Relaxed structures from a DFT study of the aqueous equilibrium [Cu(C4H4O6)(H2O)3] ⇌ [Cu(C4H3O6)(H2O)3]⁻ + H⁺; ligand, in any protonation state: L-tartrate

They can include metastable forms and fragments. Learned potentials proposed many of the starting structures.

A dissolved species with 12 outer waters (4 C, 1 Cu, 31 H and 20 O atoms, charge -1, doublet), relaxed in B3LYP-D4 in a continuum of water:
56
pbc="F F F"
Cu -0.944 -0.331 0.549
O 0.492 0.916 -0.121
C 1.41 0.421 -0.854
O 2.382 1.068 -1.294
C 1.303 -1.081 -1.147
O -0.071 -1.395 -1.259
C 1.982 -1.91 -0.024
O 3.381 -1.885 -0.208
C 1.637 -1.504 1.423
O 0.443 -1.197 1.724
O 2.576 -1.554 2.246
H 1.84 -1.302 -2.081
H 1.603 -2.943 -0.137
O -2.297 -1.366 1.447
O -2.343 0.815 -0.357
H -0.225 -2.382 -1.286
H 3.776 -1.869 0.686
H -3.102 -1.359 0.901
H -2.692 1.47 0.315
H -1.999 1.349 -1.129
O 1.916 -0.846 4.836
H 2.73 -0.973 5.346
H 2.157 -1.105 3.913
O -3.166 2.4 1.613
H -3.127 1.714 2.331
H -4.097 2.662 1.558
O -1.47 2.33 -2.369
H -1.465 3.203 -1.895
H -2.129 2.426 -3.073
O -1.487 -3.871 1.38
H -1.822 -2.92 1.442
H -2.248 -4.429 1.597
O 3.871 0.353 -3.49
H 3.259 0.36 -4.241
H 3.313 0.58 -2.707
O -1.375 4.584 -0.842
H -2.188 4.628 -0.315
H -0.68 4.251 -0.212
O -0.629 -3.991 -1.174
H -1.376 -4.217 -1.749
H -0.992 -4.022 -0.246
O 4.649 -2.224 -2.703
H 4.411 -1.341 -3.065
H 4.241 -2.213 -1.813
O 0.554 3.539 0.744
H 0.479 2.589 0.497
H 1.407 3.792 0.324
O -2.848 0.364 3.384
H -3.636 0.072 3.864
H -2.67 -0.35 2.698
O -4.381 -1.026 -0.732
H -5.222 -0.62 -0.475
H -3.732 -0.287 -0.721
O 2.958 3.685 -0.673
H 2.894 4.191 -1.497
H 2.75 2.753 -0.929

A dissolved species with 12 outer waters (4 C, 1 Cu, 35 H and 22 O atoms, charge -1, doublet), relaxed in B3LYP-D4 in a continuum of water:
62
pbc="F F F"
Cu -0.197 -0.008 1.265
O -1.904 0.782 0.717
C -1.973 1.084 -0.532
O -2.864 1.807 -1.003
C -0.876 0.468 -1.413
O 0.016 -0.288 -0.643
C -0.173 1.556 -2.241
O 0.379 2.568 -1.411
C 0.946 0.946 -3.106
O 0.638 0.018 -3.903
O 2.096 1.429 -2.944
H -1.411 -0.177 -2.136
H -0.918 2 -2.922
O -0.481 0.653 3.168
O 0.706 3.286 1.252
O 1.734 -0.46 1.702
O -1.02 -2.164 1.895
H 1.33 2.588 -1.65
H -1.15 0.069 3.605
H -0.909 1.546 3.119
H 0.479 2.942 0.361
H -0.13 3.264 1.77
H 2.201 -0.723 0.868
H 2.173 0.381 2.026
H -1.162 -2.539 0.994
H -0.201 -2.612 2.218
O -1.882 -0.572 -4.786
H -0.985 -0.341 -4.439
H -1.763 -0.638 -5.745
O 4.038 -0.508 -2.827
H 3.685 -1.091 -3.536
H 3.462 0.288 -2.915
O -4.156 0.325 2.24
H -3.378 0.46 1.654
H -3.769 -0.144 3.004
O -2.402 -1.113 3.96
H -2.032 -1.691 3.25
H -2.385 -1.636 4.775
O 2.437 -1.355 -0.744
H 3.071 -1.073 -1.447
H 1.566 -0.923 -0.952
O 1.727 -3.876 -0.113
H 2.279 -4.568 -0.507
H 2.1 -3.011 -0.43
O -3.914 3.084 1.343
H -3.607 2.711 0.484
H -4.266 2.301 1.809
O 2.637 1.892 2.508
H 1.956 2.443 2.033
H 3.492 2.167 2.142
O -0.852 -2.858 -0.773
H -0.035 -3.384 -0.652
H -0.519 -1.922 -0.801
O -1.581 3.122 2.811
H -2.425 3.159 2.291
H -1.674 3.771 3.525
O 1.471 -3.149 2.572
H 1.638 -3.53 1.68
H 1.747 -2.216 2.473
O 2.473 -1.806 -4.753
H 1.805 -1.113 -4.515
H 2.714 -1.619 -5.673

A dissolved species with 12 outer waters (4 C, 1 Cu, 35 H and 22 O atoms, charge -1, doublet), relaxed in B3LYP-D4 in a continuum of water:
62
pbc="F F F"
Cu -0.779 -0.973 1.432
O -2.457 -0.592 0.436
C -2.297 -0.461 -0.829
O -3.219 -0.171 -1.613
C -0.878 -0.704 -1.362
O 0.019 -1.023 -0.337
C -0.409 0.501 -2.206
O -0.149 1.626 -1.376
C 0.818 0.121 -3.053
O 0.668 -0.791 -3.895
O 1.897 0.753 -2.83
H -0.985 -1.547 -2.073
H -1.217 0.75 -2.912
O -1.84 -0.891 3.149
O -0.299 1.528 1.446
O 0.966 -1.256 2.471
O -1.019 -3.443 1.434
H 0.78 1.884 -1.533
H -1.289 -0.814 3.965
H -2.482 -0.14 3.116
H -0.259 1.567 0.467
H -0.978 2.19 1.702
H 1.47 -0.395 2.478
H 1.592 -1.889 2.021
H -0.393 -3.743 0.75
H -0.681 -3.823 2.259
O 4.11 -0.916 -3.203
H 4.636 -0.764 -2.404
H 3.364 -0.274 -3.135
O -2.31 3.453 -0.864
H -1.59 2.829 -1.089
H -3.146 2.933 -0.935
O -3.701 0.976 2.371
H -3.478 0.509 1.538
H -3.288 1.86 2.267
O -2.333 3.362 1.844
H -2.225 4.218 2.284
H -2.332 3.539 0.866
O 0.945 -3.457 -0.752
H 0.586 -2.529 -0.626
H 1.407 -3.416 -1.622
O 2.255 1.11 2.22
H 1.361 1.483 2.028
H 2.54 0.785 1.332
O 2.207 -3.024 -3.214
H 1.57 -2.354 -3.545
H 3.016 -2.48 -3.106
O 0.045 -1.12 5.092
H 0.415 -0.323 5.502
H 0.587 -1.266 4.286
O 2.564 -0.158 -0.185
H 1.612 -0.449 -0.235
H 2.688 0.294 -1.038
O 2.79 -2.705 1.105
H 3.06 -1.886 0.643
H 2.188 -3.132 0.444
O 2.464 3.42 -3.398
H 2.255 2.483 -3.189
H 2.962 3.733 -2.628
O -4.678 1.983 -0.819
H -4.864 1.896 0.129
H -4.261 1.123 -1.068
